Relaxed structures: RbBrF6

Biaxial strain was applied to RbBrF6 in the (10-10) plane. Positive strain is tensile. The atoms and the rest of the lattice relaxed, so that the only stress is the imposed one.

RbBrF6 (R-3m), relaxed in HSE06 (our DFT code):
{"group": "R-3m", "cell": {"a": 7.9, "c": 7.802}, "sites": [["Br", "3b", 0, 0, 0.5], ["F", "18h", 0.1097, 0.2195, 0.6408], ["Rb", "3a", 0, 0, 0]]}

RbBrF6 (R-3m), relaxed in PBEsol (our DFT code):
{"group": "R-3m", "cell": {"a": 7.846, "c": 7.637}, "sites": [["Br", "3b", 0, 0, 0.5], ["F", "18h", 0.1102, 0.5551, 0.3125], ["Rb", "3a", 0, 0, 0]]}

RbBrF6 (R-3m), relaxed in r2SCAN+D3(BJ)-ATM (our DFT code):
{"group": "R-3m", "cell": {"a": 7.717, "c": 7.524}, "sites": [["Br", "3b", 0, 0, 0.5], ["F", "18h", 0.1068, 0.5534, 0.3146], ["Rb", "3a", 0, 0, 0]]}

RbBrF6 (R-3m), relaxed in WC (SIESTA):
{"group": "R-3m", "cell": {"a": 7.83, "c": 7.557}, "sites": [["Br", "3b", 0, 0, 0.5], ["F", "18h", 0.1069, 0.5534, 0.3176], ["Rb", "3a", 0, 0, 0]]}

RbBrF6 (R-3m), -1.5% biaxial strain in the (10-10) plane, relaxed in HSE06 (our DFT code):
{"group": "C2/m", "cell": {"a": 6.93, "b": 7.784, "c": 5.271, "beta": 103.2}, "sites": [["Br", "2d", 0, 0.5, 0.5], ["F", "4i", 0.2495, 0, 0.5716], ["F", "8j", 0.0875, 0.3331, 0.7527], ["Rb", "2a", 0, 0, 0]]}

RbBrF6 (R-3m), -1.5% biaxial strain in the (10-10) plane, relaxed in PBEsol (our DFT code):
{"group": "C2/m", "cell": {"a": 6.816, "b": 7.728, "c": 5.22, "beta": 103.92}, "sites": [["Br", "2d", 0, 0.5, 0.5], ["F", "4i", 0.2422, 0, 0.5705], ["F", "8j", 0.0918, 0.3303, 0.7596], ["Rb", "2a", 0, 0, 0]]}

RbBrF6 (R-3m), -1.5% biaxial strain in the (10-10) plane, relaxed in r2SCAN (our DFT code):
{"group": "C2/m", "cell": {"a": 6.724, "b": 7.645, "c": 5.164, "beta": 103.5}, "sites": [["Br", "2d", 0, 0.5, 0.5], ["F", "4i", 0.2393, 0, 0.5736], ["F", "8j", 0.0924, 0.3287, 0.7613], ["Rb", "2a", 0, 0, 0]]}

RbBrF6 (R-3m), -1.5% biaxial strain in the (10-10) plane, relaxed in r2SCAN+D3(BJ)-ATM (our DFT code):
{"group": "C2/m", "cell": {"a": 6.673, "b": 7.601, "c": 5.137, "beta": 103.49}, "sites": [["Br", "2d", 0, 0.5, 0.5], ["F", "4i", 0.2373, 0, 0.5737], ["F", "8j", 0.0929, 0.3278, 0.7628], ["Rb", "2a", 0, 0, 0]]}

RbBrF6 (R-3m), -1.5% biaxial strain in the (10-10) plane, relaxed in TM (VASP):
{"group": "C2/m", "cell": {"a": 6.556, "b": 7.533, "c": 5.107, "beta": 103.8}, "sites": [["Br", "2d", 0, 0.5, 0.5], ["F", "4i", 0.2293, 0, 0.5714], ["F", "8j", 0.0952, 0.325, 0.768], ["Rb", "2a", 0, 0, 0]]}

RbBrF6 (R-3m), -1.5% biaxial strain in the (10-10) plane, relaxed in WC (SIESTA):
{"group": "C2/m", "cell": {"a": 6.766, "b": 7.711, "c": 5.215, "beta": 104.39}, "sites": [["Br", "2d", 0, 0.5, 0.5], ["F", "4i", 0.2353, 0, 0.5683], ["F", "8j", 0.0958, 0.3278, 0.7658], ["Rb", "2a", 0, 0, 0]]}

RbBrF6 (R-3m), +1.5% biaxial strain in the (10-10) plane, relaxed in HSE06 (our DFT code):
{"group": "C2/m", "cell": {"a": 6.924, "b": 8.021, "c": 5.251, "beta": 100.08}, "sites": [["Br", "2d", 0, 0.5, 0.5], ["F", "4i", 0.2499, 0, 0.5846], ["F", "8j", 0.084, 0.3377, 0.7478], ["Rb", "2a", 0, 0, 0]]}

RbBrF6 (R-3m), +1.5% biaxial strain in the (10-10) plane, relaxed in PBEsol (our DFT code):
{"group": "C2/m", "cell": {"a": 6.82, "b": 7.963, "c": 5.193, "beta": 100.9}, "sites": [["Br", "2d", 0, 0.5, 0.5], ["F", "4i", 0.2428, 0, 0.5825], ["F", "8j", 0.0881, 0.3349, 0.7549], ["Rb", "2a", 0, 0, 0]]}

RbBrF6 (R-3m), +1.5% biaxial strain in the (10-10) plane, relaxed in r2SCAN (our DFT code):
{"group": "C2/m", "cell": {"a": 6.784, "b": 7.877, "c": 5.133, "beta": 100.97}, "sites": [["Br", "2d", 0, 0.5, 0.5], ["F", "4i", 0.2416, 0, 0.5831], ["F", "8j", 0.0888, 0.3332, 0.7576], ["Rb", "2a", 0, 0, 0]]}

RbBrF6 (R-3m), +1.5% biaxial strain in the (10-10) plane, relaxed in r2SCAN+D3(BJ)-ATM (our DFT code):
{"group": "C2/m", "cell": {"a": 6.753, "b": 7.832, "c": 5.097, "beta": 101.1}, "sites": [["Br", "2d", 0, 0.5, 0.5], ["F", "4i", 0.2406, 0, 0.5834], ["F", "8j", 0.0897, 0.3323, 0.7595], ["Rb", "2a", 0, 0, 0]]}

RbBrF6 (R-3m), +1.5% biaxial strain in the (10-10) plane, relaxed in TM (VASP):
{"group": "C2/m", "cell": {"a": 6.708, "b": 7.762, "c": 5.021, "beta": 101.85}, "sites": [["Br", "2d", 0, 0.5, 0.5], ["F", "4i", 0.237, 0, 0.585], ["F", "8j", 0.0954, 0.3296, 0.7667], ["Rb", "2a", 0, 0, 0]]}

RbBrF6 (R-3m), +1.5% biaxial strain in the (10-10) plane, relaxed in WC (SIESTA):
{"group": "C2/m", "cell": {"a": 6.799, "b": 7.946, "c": 5.171, "beta": 101.56}, "sites": [["Br", "2d", 0, 0.5, 0.5], ["F", "4i", 0.237, 0, 0.5801], ["F", "8j", 0.0925, 0.3324, 0.7618], ["Rb", "2a", 0, 0, 0]]}

RbBrF6 (R-3m), +3% biaxial strain in the (10-10) plane, relaxed in HSE06 (our DFT code):
{"group": "C2/m", "cell": {"a": 6.939, "b": 8.139, "c": 5.256, "beta": 98.77}, "sites": [["Br", "2d", 0, 0.5, 0.5], ["F", "4i", 0.2493, 0.5, 0.4093], ["F", "8j", 0.0827, 0.3399, 0.7451], ["Rb", "2a", 0, 0, 0]]}

RbBrF6 (R-3m), +3% biaxial strain in the (10-10) plane, relaxed in PBEsol (our DFT code):
{"group": "C2/m", "cell": {"a": 6.832, "b": 8.081, "c": 5.204, "beta": 99.6}, "sites": [["Br", "2d", 0, 0.5, 0.5], ["F", "4i", 0.2432, 0, 0.5875], ["F", "8j", 0.0863, 0.3372, 0.752], ["Rb", "2a", 0, 0, 0]]}

RbBrF6 (R-3m), +3% biaxial strain in the (10-10) plane, relaxed in r2SCAN (our DFT code):
{"group": "C2/m", "cell": {"a": 6.818, "b": 7.994, "c": 5.136, "beta": 99.86}, "sites": [["Br", "2d", 0, 0.5, 0.5], ["F", "4i", 0.2426, 0, 0.5863], ["F", "8j", 0.0865, 0.3354, 0.7554], ["Rb", "2a", 0, 0, 0]]}

RbBrF6 (R-3m), +3% biaxial strain in the (10-10) plane, relaxed in r2SCAN+D3(BJ)-ATM (our DFT code):
{"group": "C2/m", "cell": {"a": 6.797, "b": 7.948, "c": 5.09, "beta": 100.03}, "sites": [["Br", "2d", 0, 0.5, 0.5], ["F", "4i", 0.2422, 0, 0.5876], ["F", "8j", 0.0879, 0.3344, 0.7576], ["Rb", "2a", 0, 0, 0]]}

RbBrF6 (R-3m), +3% biaxial strain in the (10-10) plane, relaxed in TM (VASP):
{"group": "C2/m", "cell": {"a": 6.792, "b": 7.877, "c": 4.981, "beta": 100.99}, "sites": [["Br", "2d", 0, 0.5, 0.5], ["F", "4i", 0.2413, 0, 0.5923], ["F", "8j", 0.0947, 0.3315, 0.7656], ["Rb", "2a", 0, 0, 0]]}

RbBrF6 (R-3m), +3% biaxial strain in the (10-10) plane, relaxed in WC (SIESTA):
{"group": "C2/m", "cell": {"a": 6.82, "b": 8.063, "c": 5.162, "beta": 100.25}, "sites": [["Br", "2d", 0, 0.5, 0.5], ["F", "4i", 0.2382, 0, 0.5868], ["F", "8j", 0.0915, 0.3347, 0.7593], ["Rb", "2a", 0, 0, 0]]}

RbBrF6 (R-3m), +3% biaxial strain in the (10-10) plane, other dimensions held, relaxed in HSE06 (our DFT code):
{"group": "C2/m", "cell": {"a": 7.039, "b": 8.139, "c": 5.291, "beta": 99.96}, "sites": [["Br", "2d", 0, 0.5, 0.5], ["F", "4i", 0.2456, 0.5, 0.4133], ["F", "8j", 0.0834, 0.3398, 0.7452], ["Rb", "2a", 0, 0, 0]]}

RbBrF6 (R-3m), +3% biaxial strain in the (10-10) plane, other dimensions held, relaxed in PBEsol (our DFT code):
{"group": "C2/m", "cell": {"a": 6.93, "b": 8.081, "c": 5.234, "beta": 100.75}, "sites": [["Br", "2d", 0, 0.5, 0.5], ["F", "4i", 0.2472, 0, 0.5846], ["F", "8j", 0.0874, 0.3372, 0.7522], ["Rb", "2a", 0, 0, 0]]}

RbBrF6 (R-3m), +3% biaxial strain in the (10-10) plane, other dimensions held, relaxed in r2SCAN (our DFT code):
{"group": "C2/m", "cell": {"a": 6.866, "b": 7.994, "c": 5.181, "beta": 100.61}, "sites": [["Br", "2d", 0, 0.5, 0.5], ["F", "4i", 0.2449, 0, 0.5849], ["F", "8j", 0.0876, 0.3354, 0.7545], ["Rb", "2a", 0, 0, 0]]}

RbBrF6 (R-3m), +3% biaxial strain in the (10-10) plane, other dimensions held, relaxed in r2SCAN+D3(BJ)-ATM (our DFT code):
{"group": "C2/m", "cell": {"a": 6.822, "b": 7.948, "c": 5.15, "beta": 100.66}, "sites": [["Br", "2d", 0, 0.5, 0.5], ["F", "4i", 0.2431, 0, 0.5847], ["F", "8j", 0.0881, 0.3345, 0.7561], ["Rb", "2a", 0, 0, 0]]}

RbBrF6 (R-3m), +3% biaxial strain in the (10-10) plane, other dimensions held, relaxed in TM (VASP):
{"group": "C2/m", "cell": {"a": 6.73, "b": 7.877, "c": 5.094, "beta": 101.09}, "sites": [["Br", "2d", 0, 0.5, 0.5], ["F", "4i", 0.2373, 0, 0.5848], ["F", "8j", 0.0926, 0.3318, 0.7622], ["Rb", "2a", 0, 0, 0]]}

RbBrF6 (R-3m), +3% biaxial strain in the (10-10) plane, other dimensions held, relaxed in WC (SIESTA):
{"group": "C2/m", "cell": {"a": 6.883, "b": 8.063, "c": 5.212, "beta": 101.18}, "sites": [["Br", "2d", 0, 0.5, 0.5], ["F", "4i", 0.2411, 0, 0.5845], ["F", "8j", 0.0924, 0.3347, 0.7585], ["Rb", "2a", 0, 0, 0]]}
